Relaxed structures: In0.375Ga0.625As/AlAs on In0.125Al0.875As(110)

Each layer is strained to the substrate's lattice, and an alloy is one quasirandom cell.

Bulk In0.375Ga0.625As, strained in its (110) plane (In0.375Ga0.625As), relaxed in r2SCAN+rVV10:
{"group": "Pm", "cell": {"a": 8.086, "b": 8.309, "c": 11.436, "beta": 90.0}, "sites": [["As", "1a", 0.2501, 0, 0.1259], ["As", "1a", 0.2633, 0, 0.6317], ["As", "1a", 0.7375, 0, 0.6151], ["As", "1a", 0.7499, 0, 0.1216], ["As", "1b", 0.2508, 0.5, 0.6423], ["As", "1b", 0.2618, 0.5, 0.1351], ["As", "1b", 0.7371, 0.5, 0.1308], ["As", "1b", 0.7507, 0.5, 0.6258], ["As", "2c", 0.0009, 0.2502, 0.3587], ["As", "2c", 0.0112, 0.2366, 0.8782], ["As", "2c", 0.4895, 0.25, 0.8882], ["As", "2c", 0.4976, 0.2373, 0.3687], ["Ga", "1a", 0.0041, 0, 0.0031], ["Ga", "1a", 0.4944, 0, 0.4945], ["Ga", "1a", 0.4962, 0, 0.0037], ["Ga", "1b", 0.4955, 0.5, 0.0046], ["Ga", "2c", 0.2536, 0.246, 0.2445], ["Ga", "2c", 0.2553, 0.2458, 0.7549], ["Ga", "2c", 0.7451, 0.246, 0.2443], ["In", "1a", 0.0062, 0, 0.4939], ["In", "1b", 0.003, 0.5, 0.0023], ["In", "1b", 0.0069, 0.5, 0.4945], ["In", "1b", 0.4942, 0.5, 0.4944], ["In", "2c", 0.7457, 0.2452, 0.753]]}

A superlattice of the two layers (32 Al, 64 As, 20 Ga and 12 In atoms), relaxed in r2SCAN:
128
Lattice="8.0865 0 0 0 11.436 0 0 0 32.5591" pbc="T T T"
As 2.019 4.188 0.936
In 8.057 5.747 1.026
As 5.974 9.893 1.039
As 6.063 4.09 1.122
In 4.068 5.746 1.059
As 2.119 9.918 1.083
Ga 4.063 11.392 1.052
In 8.074 11.418 1.063
As 4.128 1.257 3.146
In 2.058 2.81 3.123
As -0.001 7.309 3.105
Ga 6.038 8.628 3.147
Ga 6.02 2.785 3.206
As 4.058 7.201 3.234
Ga 2.06 8.63 3.187
As 7.996 1.379 3.263
As 5.954 4.199 5.232
As 2.124 4.382 5.173
Ga 4.086 5.77 5.215
In 8.037 5.769 5.196
As 2.022 10.023 5.228
As 6.066 9.967 5.208
Ga 4.075 11.369 5.218
Ga 8.054 11.38 5.225
As 7.996 1.373 7.192
In 2.056 2.814 7.228
As 4.062 7.196 7.199
As 4.127 1.261 7.287
Ga 6.022 2.784 7.263
As 8.081 7.302 7.289
Ga 2.06 8.618 7.265
Ga 6.04 8.614 7.258
As 6.059 4.07 9.369
As 2.016 4.249 9.366
In 4.087 5.759 9.387
In 8.032 5.759 9.378
As 2.127 9.918 9.368
As 5.973 9.871 9.367
Ga 4.08 11.361 9.359
In 8.066 11.392 9.385
As 4.129 1.248 11.436
In 2.058 2.8 11.494
Ga 6.021 2.777 11.47
As 8.082 7.313 11.458
Ga 2.063 8.624 11.475
Ga 6.039 8.622 11.481
As 7.994 1.366 11.584
As 4.064 7.2 11.574
As 5.963 4.202 13.488
As 2.122 4.382 13.532
In 8.039 5.774 13.543
As 2.02 10.013 13.519
As 6.067 9.954 13.542
Ga 4.077 11.369 13.515
Ga 4.088 5.773 13.563
Ga 8.052 11.382 13.562
As 4.13 1.317 15.548
Ga 6.042 2.829 15.534
As 7.994 1.354 15.563
In 2.035 2.845 15.604
As 4.053 7.168 15.587
Ga 2.039 8.605 15.554
Ga 6.053 8.601 15.599
As 8.084 7.239 15.689
As 6.063 4.3 17.538
Al 4.059 5.745 17.594
Al 8.067 5.749 17.627
As 2.026 10.032 17.57
As 6.059 10.011 17.616
Al 4.056 11.421 17.596
Al 8.07 11.422 17.588
As 2.019 4.391 17.702
As 0.001 1.455 19.565
As 4.041 1.462 19.568
Al 2.019 2.878 19.617
Al 6.065 2.875 19.555
As 4.049 7.177 19.589
As 8.078 7.177 19.618
Al 2.02 8.587 19.569
Al 6.064 8.586 19.608
Al 0 0.02 21.565
Al 4.041 0.023 21.57
As 2.021 4.312 21.606
As 6.064 4.307 21.564
Al 4.043 5.728 21.575
Al 8.085 5.727 21.595
As 2.021 10.035 21.563
As 6.063 10.046 21.582
As 0 1.455 23.56
As 4.042 1.452 23.573
Al 2.022 2.87 23.585
Al 6.063 2.871 23.567
As 4.044 7.178 23.559
As 8.084 7.18 23.573
Al 2.022 8.596 23.565
Al 6.063 8.598 23.571
Al 4.044 5.735 25.548
Al 4.044 0.015 25.571
Al 8.085 0.014 25.551
As 2.022 4.32 25.563
As 6.064 4.313 25.566
Al 8.085 5.733 25.556
As 2.021 10.031 25.567
As 6.064 10.033 25.567
As 0 1.462 27.534
Al 2.021 2.877 27.548
As 4.045 7.173 27.537
As 8.085 7.167 27.546
As 4.042 1.462 27.566
Al 6.065 2.878 27.572
Al 2.021 8.587 27.564
Al 6.066 8.588 27.557
Al 0.001 0.014 29.516
As 2.027 4.309 29.539
Al 0 5.724 29.534
Al 4.044 5.721 29.517
As 6.064 10.051 29.537
Al 4.042 0.013 29.556
As 6.06 4.304 29.59
As 2.022 10.042 29.556
As 8.083 7.245 31.45
As 0.001 1.476 31.469
Al 2.039 2.829 31.5
As 4.049 7.21 31.45
Al 6.05 8.602 31.515
As 4.044 1.398 31.588
Al 6.05 2.829 31.577
Al 2.039 8.604 31.555
